Relaxed structures from a DFT study of Co(tmeda) adsorbed on Al/Co-terminated CoAl(110)

They can include metastable forms and reference structures, such as a clean host or a free molecule. Learned potentials proposed many of the starting structures, and made any amorphous part.

A slab (Al32C6Co33H16N2, net moment 4.3 μB), relaxed in rev-vdW-DF2 with the first 32 atoms held:
89
Lattice="9.8332 0 0 -3.2777 9.2708 0 0 0 25" pbc="T T F"
Al 0 0 6
Co 2.458 0 6
Al 4.917 0 6
Co 7.375 0 6
Co -0.819 2.318 6
Al 1.639 2.318 6
Co 4.097 2.318 6
Al 6.555 2.318 6
Al -1.639 4.635 6
Co 0.819 4.635 6
Al 3.278 4.635 6
Co 5.736 4.635 6
Co -2.458 6.953 6
Al 0 6.953 6
Co 2.458 6.953 6
Al 4.917 6.953 6
Co 0.819 1.159 8.007
Al 3.278 1.159 8.007
Co 5.736 1.159 8.007
Al 8.194 1.159 8.007
Al 0 3.477 8.007
Co 2.458 3.477 8.007
Al 4.917 3.477 8.007
Co 7.375 3.477 8.007
Co -0.819 5.794 8.007
Al 1.639 5.794 8.007
Co 4.097 5.794 8.007
Al 6.555 5.794 8.007
Al -1.639 8.112 8.007
Co 0.819 8.112 8.007
Al 3.278 8.112 8.007
Co 5.736 8.112 8.007
Al 0 0 10.027
Co 2.447 0.002 10.011
Al 4.916 0 10.017
Co -0.815 2.307 10.006
Al 1.643 2.322 10.013
Co 4.097 2.32 9.996
Al 6.554 2.317 10.023
Al -1.639 4.636 10.01
Co 0.823 4.638 9.991
Al 3.278 4.636 10.016
Co 5.732 4.634 9.991
Al 4.912 6.949 10.013
Co -2.463 6.964 10.006
Al 0 6.954 10.024
Co 2.457 6.951 9.996
Co 4.107 9.269 10.01
Co 5.727 1.157 11.947
Co 2.461 3.48 11.94
Co 7.376 3.487 11.94
Co -0.822 5.785 11.941
Co 4.094 5.791 11.94
Co 0.826 8.114 11.947
Co 0.808 1.147 12.014
Co 5.745 8.125 12.014
Al 3.284 1.154 12.114
Al -0.003 3.485 12.084
Al 4.919 3.476 12.141
Al 1.635 5.795 12.141
Al 6.558 5.787 12.085
Al 3.27 8.118 12.112
Al 8.161 1.183 12.175
Al -1.608 8.09 12.177
Co 9.825 0.005 13.826
H 1.684 2.81 14.563
H 4.851 6.469 14.559
H -0.668 3.024 14.795
H 7.2 6.266 14.814
H 2.555 1.449 15.301
H 3.967 7.83 15.284
C 1.716 2.146 15.436
C 4.808 7.138 15.43
N 0.452 1.389 15.539
N 6.069 7.9 15.539
H 8.201 1.833 15.678
C -0.664 2.351 15.663
C 7.187 6.944 15.679
H -1.68 7.466 15.698
H 4.64 6.54 16.349
H 1.88 2.747 16.354
H -0.552 2.953 16.589
H 7.07 6.346 16.607
H 1.51 0.045 16.744
C 0.523 0.531 16.739
C 5.981 8.764 16.735
H 4.994 9.251 16.722
H 0.461 1.149 17.659
H 6.03 8.152 17.658

A slab (Al32C6Co33H16N2, net moment 4.5 μB), relaxed in rev-vdW-DF2 with the first 32 atoms held:
89
Lattice="9.8332 0 0 -3.2777 9.2708 0 0 0 25" pbc="T T F"
Al 0 0 6
Co 2.458 0 6
Al 4.917 0 6
Co 7.375 0 6
Co -0.819 2.318 6
Al 1.639 2.318 6
Co 4.097 2.318 6
Al 6.555 2.318 6
Al -1.639 4.635 6
Co 0.819 4.635 6
Al 3.278 4.635 6
Co 5.736 4.635 6
Co -2.458 6.953 6
Al 0 6.953 6
Co 2.458 6.953 6
Al 4.917 6.953 6
Co 0.819 1.159 8.007
Al 3.278 1.159 8.007
Co 5.736 1.159 8.007
Al 8.194 1.159 8.007
Al 0 3.477 8.007
Co 2.458 3.477 8.007
Al 4.917 3.477 8.007
Co 7.375 3.477 8.007
Co -0.819 5.794 8.007
Al 1.639 5.794 8.007
Co 4.097 5.794 8.007
Al 6.555 5.794 8.007
Al -1.639 8.112 8.007
Co 0.819 8.112 8.007
Al 3.278 8.112 8.007
Co 5.736 8.112 8.007
Co 2.451 0.006 10.005
Al 4.92 0 10.019
Co -0.811 2.311 10.006
Al 1.639 2.318 10.027
Co 4.089 2.324 10.006
Al 6.556 2.318 10.014
Co 0.827 4.629 10.005
Al 3.282 4.641 10.019
Co 5.734 4.638 9.996
Al 8.192 4.635 10.019
Al 0 6.953 10.01
Co 2.463 6.953 9.993
Al 4.917 6.953 10.024
Co 7.371 6.953 9.993
Co 4.1 9.268 9.996
Al 6.551 9.265 10.019
Co 5.745 1.167 11.941
Co 7.368 3.468 11.941
Co -0.816 5.802 11.935
Co 0.817 8.103 11.935
Co 0.827 1.163 12.03
Co 2.452 3.472 12.029
Co 4.097 5.792 11.951
Co 5.737 8.114 11.951
Al 3.306 1.143 12.12
Al 8.188 1.158 12.133
Al -0.027 3.491 12.121
Al 4.924 3.477 12.132
Al 1.639 5.804 12.115
Al 6.56 5.79 12.138
Al -1.639 8.101 12.116
Al 3.274 8.116 12.138
Co 1.645 2.315 13.843
H -0.264 4.984 14.576
H 0.281 8.91 14.571
H 4.659 1.684 14.776
H 8.475 2.936 14.79
H 1.347 5.255 15.292
H -1.326 8.644 15.296
C 0.379 4.754 15.44
C -0.357 9.143 15.438
N 2.721 1.33 15.541
N 0.583 3.296 15.544
H 9.196 1.546 15.624
C 4.045 1.982 15.639
C -0.738 2.639 15.649
H 3.948 3.076 15.615
H -0.103 5.142 16.36
H 0.13 8.754 16.355
H 4.558 1.675 16.573
H 8.587 2.943 16.587
C 1.913 1.605 16.747
C 1.399 3.026 16.745
H 2.239 3.737 16.744
H 1.073 0.894 16.754
H 2.509 1.416 17.663
H 0.808 3.218 17.665

A slab (Al32C6Co33H16N2, net moment 4.3 μB), relaxed in rev-vdW-DF2 with the first 32 atoms held:
89
Lattice="9.8332 0 0 -3.2777 9.2708 0 0 0 25" pbc="T T F"
Al 0 0 6
Co 2.458 0 6
Al 4.917 0 6
Co 7.375 0 6
Co -0.819 2.318 6
Al 1.639 2.318 6
Co 4.097 2.318 6
Al 6.555 2.318 6
Al -1.639 4.635 6
Co 0.819 4.635 6
Al 3.278 4.635 6
Co 5.736 4.635 6
Co -2.458 6.953 6
Al 0 6.953 6
Co 2.458 6.953 6
Al 4.917 6.953 6
Co 0.819 1.159 8.007
Al 3.278 1.159 8.007
Co 5.736 1.159 8.007
Al 8.194 1.159 8.007
Al 0 3.477 8.007
Co 2.458 3.477 8.007
Al 4.917 3.477 8.007
Co 7.375 3.477 8.007
Co -0.819 5.794 8.007
Al 1.639 5.794 8.007
Co 4.097 5.794 8.007
Al 6.555 5.794 8.007
Al -1.639 8.112 8.007
Co 0.819 8.112 8.007
Al 3.278 8.112 8.007
Co 5.736 8.112 8.007
Al 4.921 0.004 10.013
Co 7.375 0.002 9.996
Al 9.832 -0.001 10.024
Al 1.639 2.318 10.01
Co 4.101 2.32 9.991
Al 6.555 2.318 10.016
Co 9.01 2.316 9.99
Co 0.815 4.646 10.006
Al 3.279 4.636 10.023
Co 5.736 4.634 9.996
Al 8.19 4.631 10.013
Co -2.448 6.951 10.011
Al 0 6.953 10.027
Co 2.448 6.955 10.011
Al 4.917 6.953 10.017
Co -0.815 9.26 10.006
Co 0.822 1.169 11.94
Co 5.739 1.163 11.94
Co 2.456 3.466 11.94
Co 7.372 3.473 11.94
Co 4.105 5.796 11.947
Co 5.728 8.11 11.947
Co -0.809 5.807 12.015
Co 0.809 8.099 12.014
Al 3.275 1.167 12.084
Al 8.198 1.158 12.141
Al 0.003 3.468 12.084
Al 4.913 3.478 12.141
Al 6.55 5.799 12.117
Al 3.284 8.107 12.116
Al 1.672 5.771 12.174
Al -1.671 8.134 12.175
Co 0.003 6.952 13.829
H 4.87 0.549 14.563
H 8.247 4.085 14.566
H 2.507 0.663 14.807
H 0.779 3.967 14.8
H 7.325 5.411 15.304
H 2.52 8.494 15.295
C -1.643 4.748 15.44
C 1.654 9.156 15.435
N -0.409 5.553 15.543
N 0.422 8.348 15.542
C 0.744 4.637 15.67
H 1.69 5.193 15.69
H -1.677 8.704 15.698
C -0.732 9.263 15.676
H 5.074 0.491 16.353
H 8.05 4.14 16.357
H 2.639 0.598 16.6
H 0.653 4.029 16.594
C -0.518 6.409 16.742
H -1.523 6.857 16.743
H 1.543 7.043 16.733
C 0.538 7.49 16.74
H -0.434 5.796 17.663
H 0.459 8.102 17.662

A slab (Al32C6Co33H16N2, net moment 4.5 μB), relaxed in rev-vdW-DF2 with the first 32 atoms held:
89
Lattice="9.8332 0 0 -3.2777 9.2708 0 0 0 25" pbc="T T F"
Al 0 0 6
Co 2.458 0 6
Al 4.917 0 6
Co 7.375 0 6
Co -0.819 2.318 6
Al 1.639 2.318 6
Co 4.097 2.318 6
Al 6.555 2.318 6
Al -1.639 4.635 6
Co 0.819 4.635 6
Al 3.278 4.635 6
Co 5.736 4.635 6
Co -2.458 6.953 6
Al 0 6.953 6
Co 2.458 6.953 6
Al 4.917 6.953 6
Co 0.819 1.159 8.007
Al 3.278 1.159 8.007
Co 5.736 1.159 8.007
Al 8.194 1.159 8.007
Al 0 3.477 8.007
Co 2.458 3.477 8.007
Al 4.917 3.477 8.007
Co 7.375 3.477 8.007
Co -0.819 5.794 8.007
Al 1.639 5.794 8.007
Co 4.097 5.794 8.007
Al 6.555 5.794 8.007
Al -1.639 8.112 8.007
Co 0.819 8.112 8.007
Al 3.278 8.112 8.007
Co 5.736 8.112 8.007
Al 0 0 10.027
Co 2.45 0.006 10.007
Al 4.917 0 10.014
Co -0.812 2.311 10.005
Al 1.643 2.323 10.019
Co 4.094 2.32 9.996
Al 6.553 2.317 10.019
Al -1.639 4.635 10.01
Co 0.824 4.635 9.992
Al 3.278 4.635 10.024
Co 5.731 4.635 9.992
Al 4.912 6.947 10.018
Al 0.003 6.953 10.019
Co 2.461 6.95 9.996
Co 7.367 6.96 10.005
Co 4.105 9.264 10.007
Co 5.728 1.151 11.942
Co 7.378 3.484 11.935
Co -0.822 5.786 11.935
Co 0.827 8.119 11.942
Co 0.813 1.154 12.03
Co 2.457 3.474 11.951
Co 4.098 5.796 11.951
Co 5.742 8.115 12.029
Al 3.284 1.158 12.135
Al 8.167 1.174 12.122
Al 0.001 3.487 12.111
Al 4.921 3.472 12.139
Al 1.635 5.798 12.139
Al 6.555 5.783 12.11
Al -1.611 8.096 12.121
Al 3.271 8.112 12.135
Co -3.277 9.266 13.843
H 8.034 2.741 14.577
H -1.478 6.513 14.569
H 6.852 0.741 14.783
H -0.296 8.511 14.785
H -0.177 2.938 15.291
H 6.732 6.312 15.28
C 8.667 2.482 15.44
C -2.112 6.768 15.432
N 8.805 1.016 15.543
N -2.25 8.234 15.541
C 7.455 0.421 15.646
H 2.327 0.654 15.632
H 4.228 8.595 15.625
C -0.9 8.828 15.648
H 8.203 2.891 16.36
H -1.65 6.355 16.351
H 6.957 0.752 16.58
H -0.404 8.493 16.582
C -0.228 0.708 16.746
H 5.912 7.862 16.743
C 6.781 8.537 16.744
H 0.641 1.382 16.75
H 9.02 0.921 17.665
H -2.469 8.319 17.662

A slab (Al32C6Co33H16N2, net moment 3.6 μB), relaxed in rev-vdW-DF2 with the first 32 atoms held:
89
Lattice="9.8332 0 0 -3.2777 9.2708 0 0 0 25" pbc="T T F"
Al 0 0 6
Co 2.458 0 6
Al 4.917 0 6
Co 7.375 0 6
Co -0.819 2.318 6
Al 1.639 2.318 6
Co 4.097 2.318 6
Al 6.555 2.318 6
Al -1.639 4.635 6
Co 0.819 4.635 6
Al 3.278 4.635 6
Co 5.736 4.635 6
Co -2.458 6.953 6
Al 0 6.953 6
Co 2.458 6.953 6
Al 4.917 6.953 6
Co 0.819 1.159 8.007
Al 3.278 1.159 8.007
Co 5.736 1.159 8.007
Al 8.194 1.159 8.007
Al 0 3.477 8.007
Co 2.458 3.477 8.007
Al 4.917 3.477 8.007
Co 7.375 3.477 8.007
Co -0.819 5.794 8.007
Al 1.639 5.794 8.007
Co 4.097 5.794 8.007
Al 6.555 5.794 8.007
Al -1.639 8.112 8.007
Co 0.819 8.112 8.007
Al 3.278 8.112 8.007
Co 5.736 8.112 8.007
Co 2.459 0.001 9.998
Al 1.643 2.325 10.011
Co 4.102 2.316 9.992
Al 6.556 2.315 10.024
Co 9.011 2.32 9.993
Co 0.809 4.646 9.995
Al 3.273 4.632 10.013
Co 5.735 4.633 10.001
Al 8.191 4.636 10.025
Co -2.454 6.948 9.995
Al 0.002 6.958 10.028
Co 2.457 6.953 9.999
Al 4.915 6.952 10.029
Al -3.277 9.269 10.023
Al 1.643 9.269 10.024
Co 4.104 9.265 10.003
Co 0.828 1.187 11.933
Co 2.458 3.48 11.943
Co 4.063 5.776 11.943
Co 5.743 1.153 11.953
Co 7.384 3.471 11.953
Co -0.828 5.807 12.023
Co 0.83 8.113 11.959
Co 5.741 8.115 11.964
Al 3.291 1.172 12.121
Al 8.201 1.159 12.117
Al 0.014 3.484 12.096
Al 4.907 3.462 12.132
Al 1.629 5.788 12.139
Al 6.493 5.775 12.106
Al 3.28 8.105 12.139
Al -1.63 8.153 12.103
Co -1.907 6.472 13.916
H 1.079 0.519 14.495
H 8.054 3.314 14.552
H 5.673 8.551 14.671
H 0.315 4.412 14.848
H -0.677 9.234 15.238
H 6.583 3.942 15.323
C 1.512 0.018 15.376
C 7.668 3.823 15.447
N -2.324 7.929 15.499
N -1.527 5.149 15.578
H 5.566 7.042 15.591
C 6.034 8.035 15.573
C -0.065 4.965 15.716
H 0.449 5.934 15.742
H 1.279 0.615 16.281
H 7.876 3.202 16.343
H 5.732 8.605 16.476
H 0.162 4.396 16.641
C -1.777 7.313 16.727
H -0.69 7.487 16.727
H 6.671 5.66 16.783
C 7.758 5.83 16.771
H -2.19 7.812 17.628
H -1.664 5.382 17.697
